Relaxed crystal structures

SrHgS2 (R-3m), relaxed in r2SCAN+rVV10:
{"group": "R-3m", "cell": {"a": 4.526, "c": 22.428}, "sites": [["Sr", "3a", 0, 0, 0], ["Hg", "3b", 0, 0, 0.5], ["S", "6c", 0, 0, 0.3975]]}

HgO (F-43m), relaxed in r2SCAN+rVV10:
{"group": "F-43m", "cell": {"a": 5.192}, "sites": [["Hg", "4a", 0, 0, 0], ["O", "4c", 0.25, 0.25, 0.25]]}

HgGeTe2 (R-3m), relaxed in r2SCAN+rVV10:
{"group": "R-3m", "cell": {"a": 4.223, "c": 20.754}, "sites": [["Ge", "3a", 0, 0, 0], ["Hg", "3b", 0, 0, 0.5], ["Te", "6c", 0, 0, 0.2543]]}

HgInTe2 (R-3m), relaxed in r2SCAN+rVV10:
{"group": "R-3m", "cell": {"a": 4.301, "c": 21.347}, "sites": [["In", "3a", 0, 0, 0], ["Hg", "3b", 0, 0, 0.5], ["Te", "6c", 0, 0, 0.2526]]}

HgCdTe2 (R-3m), relaxed in r2SCAN+rVV10:
{"group": "R-3m", "cell": {"a": 4.279, "c": 20.948}, "sites": [["Cd", "3a", 0, 0, 0], ["Hg", "3b", 0, 0, 0.5], ["Te", "6c", 0, 0, 0.2516]]}

HgSnAs2 (R-3m), relaxed in r2SCAN+rVV10:
{"group": "R-3m", "cell": {"a": 3.996, "c": 19.638}, "sites": [["Sn", "3a", 0, 0, 0], ["Hg", "3b", 0, 0, 0.5], ["As", "6c", 0, 0, 0.2517]]}

HgSnBi2 (R-3m), relaxed in r2SCAN+rVV10:
{"group": "R-3m", "cell": {"a": 4.378, "c": 21.464}, "sites": [["Sn", "3a", 0, 0, 0], ["Hg", "3b", 0, 0, 0.5], ["Bi", "6c", 0, 0, 0.2491]]}

HgInSb2 (R-3m), relaxed in r2SCAN+rVV10:
{"group": "R-3m", "cell": {"a": 4.246, "c": 20.713}, "sites": [["In", "3a", 0, 0, 0], ["Hg", "3b", 0, 0, 0.5], ["Sb", "6c", 0, 0, 0.2492]]}

HgAuTe2 (R-3m), relaxed in r2SCAN+rVV10:
{"group": "R-3m", "cell": {"a": 4.14, "c": 20.682}, "sites": [["Au", "3a", 0, 0, 0], ["Hg", "3b", 0, 0, 0.5], ["Te", "6c", 0, 0, 0.258]]}

AgHgSe2 (R-3m), relaxed in r2SCAN+rVV10:
{"group": "R-3m", "cell": {"a": 3.938, "c": 19.315}, "sites": [["Ag", "3a", 0, 0, 0], ["Hg", "3b", 0, 0, 0.5], ["Se", "6c", 0, 0, 0.2533]]}

CuHgPo2 (R-3m), relaxed in r2SCAN+rVV10:
{"group": "R-3m", "cell": {"a": 4.093, "c": 21.455}, "sites": [["Cu", "3a", 0, 0, 0], ["Hg", "3b", 0, 0, 0.5], ["Po", "6c", 0, 0, 0.2643]]}

LiHgTe2 (R-3m), relaxed in r2SCAN+rVV10:
{"group": "R-3m", "cell": {"a": 4.26, "c": 19.452}, "sites": [["Li", "3a", 0, 0, 0], ["Hg", "3b", 0, 0, 0.5], ["Te", "6c", 0, 0, 0.255]]}

HgGaTe2 (R-3m), relaxed in r2SCAN:
{"group": "R-3m", "cell": {"a": 4.171, "c": 21.18}, "sites": [["Ga", "3a", 0, 0, 0], ["Hg", "3b", 0, 0, 0.5], ["Te", "6c", 0, 0, 0.2577]]}

HgAuTe2 (R-3m), relaxed in r2SCAN:
{"group": "R-3m", "cell": {"a": 4.166, "c": 20.867}, "sites": [["Au", "3a", 0, 0, 0], ["Hg", "3b", 0, 0, 0.5], ["Te", "6c", 0, 0, 0.2586]]}

HgAuTe2 (C2/m), relaxed in r2SCAN+rVV10:
{"group": "C2/m", "cell": {"a": 7.792, "b": 4.061, "c": 7.246, "beta": 107.92}, "sites": [["Au", "2a", 0, 0, 0], ["Hg", "2d", 0, 0.5, 0.5], ["Te", "4i", 0.3135, 0, 0.7683]]}

HgAuTe2 (P21/c), relaxed in r2SCAN+rVV10:
{"group": "P2_1/c", "cell": {"a": 7.2, "b": 4.414, "c": 7.35, "beta": 110.9}, "sites": [["Hg", "2a", 0, 0, 0], ["Au", "2d", 0.5, 0, 0.5], ["Te", "4e", 0.2719, 0.4117, 0.2238]]}
